Relaxed crystal structures

Hf5Ir3 (P63/mcm), relaxed in r2SCAN:
{"group": "P6_3/mcm", "cell": {"a": 7.938, "c": 5.51}, "sites": [["Hf", "4d", "1/3", "2/3", 0], ["Hf", "6g", 0.241, 0, 0.25], ["Ir", "6g", 0.6, 0, 0.25]]}

Lu5Ir3 (P63/mcm), relaxed in r2SCAN:
{"group": "P6_3/mcm", "cell": {"a": 8.15, "c": 6}, "sites": [["Lu", "4d", "1/3", "2/3", 0], ["Lu", "6g", 0.2633, 0, 0.25], ["Ir", "6g", 0.6124, 0, 0.25]]}

Zr3Ti2Ir3 (P63/mcm), relaxed in r2SCAN:
{"group": "P6_3/mcm", "cell": {"a": 7.897, "c": 5.285}, "sites": [["Ti", "4d", "1/3", "2/3", 0], ["Zr", "6g", 0.2477, 0, 0.25], ["Ir", "6g", 0.5945, 0, 0.25]]}

Hf3Ti2Ir3 (P63/mcm), relaxed in r2SCAN:
{"group": "P6_3/mcm", "cell": {"a": 7.85, "c": 5.236}, "sites": [["Ti", "4d", "1/3", "2/3", 0], ["Hf", "6g", 0.2446, 0, 0.25], ["Ir", "6g", 0.5962, 0, 0.25]]}

Hf3Ti2Rh3 (P63/mcm), relaxed in r2SCAN:
{"group": "P6_3/mcm", "cell": {"a": 7.832, "c": 5.235}, "sites": [["Ti", "4d", "1/3", "2/3", 0], ["Hf", "6g", 0.2447, 0, 0.25], ["Rh", "6g", 0.5967, 0, 0.25]]}

Nb5Ir3 (P63/mcm), relaxed in r2SCAN:
{"group": "P6_3/mcm", "cell": {"a": 7.892, "c": 5.096}, "sites": [["Nb", "4d", "1/3", "2/3", 0], ["Nb", "6g", 0.2458, 0, 0.25], ["Ir", "6g", 0.6033, 0, 0.25]]}

Hf2Nb3Ir3 (P63/mcm), relaxed in r2SCAN:
{"group": "P6_3/mcm", "cell": {"a": 7.882, "c": 5.302}, "sites": [["Hf", "4d", "1/3", "2/3", 0], ["Nb", "6g", 0.2451, 0, 0.25], ["Ir", "6g", 0.6051, 0, 0.25]]}

Hf3Nb2Ir3 (P63/mcm), relaxed in r2SCAN:
{"group": "P6_3/mcm", "cell": {"a": 7.984, "c": 5.234}, "sites": [["Nb", "4d", "1/3", "2/3", 0], ["Hf", "6g", 0.2438, 0, 0.25], ["Ir", "6g", 0.5972, 0, 0.25]]}

Hf3Ta2Ir3 (P63/mcm), relaxed in r2SCAN:
{"group": "P6_3/mcm", "cell": {"a": 7.968, "c": 5.263}, "sites": [["Ta", "4d", "1/3", "2/3", 0], ["Hf", "6g", 0.2448, 0, 0.25], ["Ir", "6g", 0.5954, 0, 0.25]]}

Hf3Ta2Ir3 (P63/mcm), relaxed in PBEsol:
{"group": "P6_3/mcm", "cell": {"a": 7.923, "c": 5.235}, "sites": [["Ta", "4d", "1/3", "2/3", 0], ["Hf", "6g", 0.2443, 0, 0.25], ["Ir", "6g", 0.5951, 0, 0.25]]}

Hf3Ta2Ir3 (P4mm), relaxed in r2SCAN:
{"group": "P4mm", "cell": {"a": 3.316, "c": 12.774}, "sites": [["Hf", "1a", 0, 0, 0], ["Ir", "1b", 0.5, 0.5, 0.1301], ["Hf", "1a", 0, 0, 0.2484], ["Ir", "1b", 0.5, 0.5, 0.3728], ["Hf", "1a", 0, 0, 0.4967], ["Ir", "1b", 0.5, 0.5, 0.6157], ["Ta", "1a", 0, 0, 0.7411], ["Ta", "1b", 0.5, 0.5, 0.8638]]}

Hf3Ta2Ir3 (Cmcm), relaxed in r2SCAN:
{"group": "Cmcm", "cell": {"a": 4.387, "b": 10.55, "c": 13.138}, "sites": [["Hf", "8f", 0, 0.4325, 0.1225], ["Hf", "4c", 0, 0.1267, 0.25], ["Ta", "8f", 0, 0.7251, 0.0897], ["Ir", "8f", 0, 0.1087, 0.0466], ["Ir", "4c", 0, 0.8681, 0.25]]}
